Relaxed surfaces of GeSn2Al2Te8Zn7 (P-4m2)

Miller indices refer to the conventional cell with roughly a = 4.3 Å, c = 30.5 Å. A slab's termination, or an adsorbate's site, needn't be the most stable one. Unless it was free, the lattice is the bulk crystal's, which may come from another functional.

A (001) slab (4 Al, 2 Ge, 4 Sn, 16 Te and 14 Zn atoms), relaxed in r2SCAN+rVV10:
40
Lattice="6.1423 0 0 0 6.1423 0 0 0 44.5959" pbc="T T F"
Zn 3.071 0 8.471
Te 4.796 1.725 8.546
Te 1.347 4.418 8.546
Zn 0 0 10.114
Zn 3.071 3.071 10.114
Te 1.551 1.52 11.644
Te 4.591 4.622 11.644
Zn 0 3.071 13.124
Zn 3.071 0 13.168
Te 4.614 1.543 14.652
Te 1.528 4.599 14.652
Zn 0 0 16.156
Zn 3.071 3.071 16.156
Te 1.538 1.534 17.666
Te 4.605 4.609 17.666
Al 3.071 0 19.346
Al 0 3.071 19.341
Sn 4.608 1.536 20.776
Sn 1.535 4.606 20.776
Ge 0 0 22.298
Ge 3.071 3.071 22.298
Sn 1.536 1.535 23.82
Sn 4.606 4.608 23.82
Al 0 3.071 25.25
Al 3.071 0 25.255
Te 4.609 1.538 26.93
Te 1.534 4.605 26.93
Zn 0 0 28.44
Zn 3.071 3.071 28.44
Te 1.543 1.528 29.944
Te 4.599 4.614 29.944
Zn 0 3.071 31.428
Zn 3.071 0 31.472
Te 4.622 1.551 32.952
Te 1.52 4.591 32.952
Zn 0 0 34.482
Zn 3.071 3.071 34.482
Te 1.725 1.347 36.05
Te 4.418 4.796 36.05
Zn 0 3.071 36.125

A (001) slab (2 Al, 1 Ge, 2 Sn, 8 Te and 7 Zn atoms), relaxed in r2SCAN+rVV10 with the first 14 atoms held:
20
Lattice="4.3433 0 0 0 4.3433 0 0 0 43.0871" pbc="T T F"
Te 2.172 0 11.651
Zn 0 0 13.154
Te 0 2.172 14.656
Zn 2.172 2.172 16.159
Te 2.172 0 17.662
Zn 0 0 19.165
Te 0 2.172 20.667
Zn 2.172 2.172 22.17
Te 2.172 0 23.674
Zn 0 0 25.178
Te 0 2.172 26.687
Al 2.172 2.172 28.365
Sn 2.172 0 29.796
Ge 0 0 31.317
Zn 0 0 7.023
Te 0 2.172 8.597
Zn 2.172 2.172 10.134
Sn 0 2.172 32.854
Al 2.172 2.172 34.531
Te 2.172 0 36.01

A (1 1 10) slab (10 Al, 5 Ge, 10 Sn, 40 Te and 35 Zn atoms), relaxed in r2SCAN+rVV10:
100
Lattice="6.1423 0 0 0 43.1538 0 0 0 23.0276" pbc="T T F"
Sn 4.061 23.617 6.62
Sn 4.569 27.666 6.571
Te 4.639 1.866 7.044
Te 4.633 6.179 7.03
Te 4.604 10.499 7.037
Te 4.543 14.806 7.096
Te 4.449 19.136 7.091
Te 4.706 32.071 7.129
Te 4.639 36.402 7.076
Te 4.638 40.711 7.062
Ge 5.776 25.481 7.53
Al 5.554 21.618 7.586
Zn 5.83 8.347 7.747
Al 5.829 29.704 7.673
Zn 5.852 4.027 7.754
Zn 5.793 12.664 7.781
Zn 5.698 17.003 7.815
Zn 5.876 34.27 7.813
Zn 5.857 38.56 7.786
Zn 5.856 42.869 7.771
Al 3.311 27.688 8.975
Sn 1.636 25.615 9.237
Zn 3.271 1.872 9.286
Zn 3.263 6.181 9.27
Zn 3.237 10.498 9.277
Zn 3.189 14.803 9.338
Sn 1.45 21.36 9.256
Ge 3.163 23.421 9.254
Zn 3.274 32.115 9.334
Zn 3.279 36.421 9.324
Zn 3.271 40.719 9.305
Te 1.723 4.024 9.367
Te 1.711 8.332 9.353
Te 1.664 12.636 9.398
Te 1.592 16.931 9.417
Al 3.038 19.26 9.365
Te 1.739 29.944 9.385
Te 1.736 34.268 9.426
Te 1.724 38.567 9.404
Te 1.724 42.872 9.386
Al 0.035 25.531 11.361
Te 4.659 27.804 11.437
Te 4.755 1.873 11.505
Zn 0.165 4.025 11.494
Te 4.755 6.178 11.486
Zn 0.159 8.334 11.481
Te 4.745 10.486 11.485
Zn 0.116 12.668 11.527
Sn 4.583 19.17 11.517
Ge 0.038 21.297 11.514
Sn 4.583 23.425 11.511
Zn 0.116 29.927 11.5
Te 4.745 32.108 11.542
Zn 0.159 34.26 11.546
Te 4.755 36.417 11.541
Zn 0.165 38.569 11.533
Te 4.755 40.721 11.523
Zn 0.164 42.874 11.514
Te 4.659 14.79 11.591
Al 0.035 17.064 11.667
Te 1.724 4.028 13.624
Te 1.736 8.327 13.602
Te 1.739 12.65 13.643
Te 1.592 25.664 13.611
Te 1.664 29.958 13.63
Te 1.724 42.876 13.641
Zn 3.271 1.875 13.723
Zn 3.279 6.173 13.704
Zn 3.274 10.48 13.693
Al 3.038 23.334 13.663
Zn 3.189 27.791 13.689
Te 1.711 34.263 13.675
Te 1.723 38.57 13.661
Zn 3.271 40.723 13.742
Sn 1.636 16.98 13.79
Ge 3.163 19.173 13.774
Sn 1.45 21.234 13.771
Zn 3.237 32.096 13.751
Zn 3.263 36.413 13.758
Al 3.311 14.906 14.052
Zn 5.857 4.034 15.241
Zn 5.876 8.324 15.215
Zn 5.698 25.591 15.213
Zn 5.793 29.93 15.247
Zn 5.83 34.248 15.28
Zn 5.852 38.567 15.274
Zn 5.856 42.88 15.257
Al 5.829 12.89 15.355
Al 5.554 20.977 15.442
Ge 5.776 17.114 15.498
Te 4.706 10.524 15.898
Te 4.449 23.459 15.936
Te 4.543 27.788 15.931
Te 4.638 1.883 15.966
Te 4.639 6.193 15.952
Te 4.604 32.096 15.991
Te 4.633 36.416 15.998
Te 4.639 40.728 15.983
Sn 4.061 18.977 16.407
Sn 4.569 14.928 16.456

A (100) slab (6 Al, 3 Ge, 6 Sn, 24 Te and 21 Zn atoms), relaxed in r2SCAN+rVV10 with the first 20 atoms held:
60
Lattice="4.3433 0 0 0 30.3159 0 0 0 25.1381" pbc="T T F"
Ge 0 0 11.483
Sn 2.172 1.521 11.483
Zn 0 6.139 11.483
Te 2.172 7.643 11.483
Zn 0 12.153 11.483
Te 2.172 13.655 11.483
Zn 0 18.163 11.483
Te 2.172 19.666 11.483
Zn 0 24.177 11.483
Te 2.172 25.686 11.483
Al 2.172 2.952 13.655
Te 0 4.63 13.655
Zn 2.172 9.147 13.655
Te 0 10.65 13.655
Zn 2.172 15.158 13.655
Te 0 16.661 13.655
Zn 2.172 21.169 13.655
Te 0 22.673 13.655
Al 2.172 27.363 13.655
Sn 0 28.795 13.655
Ge 0 29.834 6.766
Te 2.172 7.79 6.969
Te 2.172 13.774 6.977
Te 2.172 19.788 6.983
Te 2.172 25.869 7.049
Sn 2.172 0.905 7.446
Zn 0 6.596 7.678
Zn 0 12.587 7.697
Zn 0 18.598 7.701
Zn 0 24.675 7.762
Al 2.172 2.897 9.197
Zn 2.172 9.1 9.248
Zn 2.172 15.103 9.245
Zn 2.172 21.121 9.249
Te 0 4.584 9.309
Te 0 22.639 9.349
Al 2.172 27.337 9.298
Sn 0 28.826 9.302
Te 0 10.608 9.356
Te 0 16.615 9.354
Sn 2.172 1.364 15.814
Te 2.172 7.606 15.795
Te 2.172 13.612 15.783
Te 2.172 19.632 15.79
Te 2.172 25.714 15.78
Zn 0 6.097 15.865
Zn 0 12.102 15.891
Zn 0 18.119 15.89
Zn 0 24.178 15.861
Ge 0 30.139 15.957
Zn 2.172 9.596 17.445
Zn 2.172 15.595 17.438
Zn 2.172 21.645 17.416
Al 2.172 3.285 17.577
Al 2.172 27.783 17.61
Te 0 22.838 18.128
Te 0 4.769 18.162
Te 0 10.782 18.165
Te 0 16.782 18.156
Sn 0 29.107 18.463
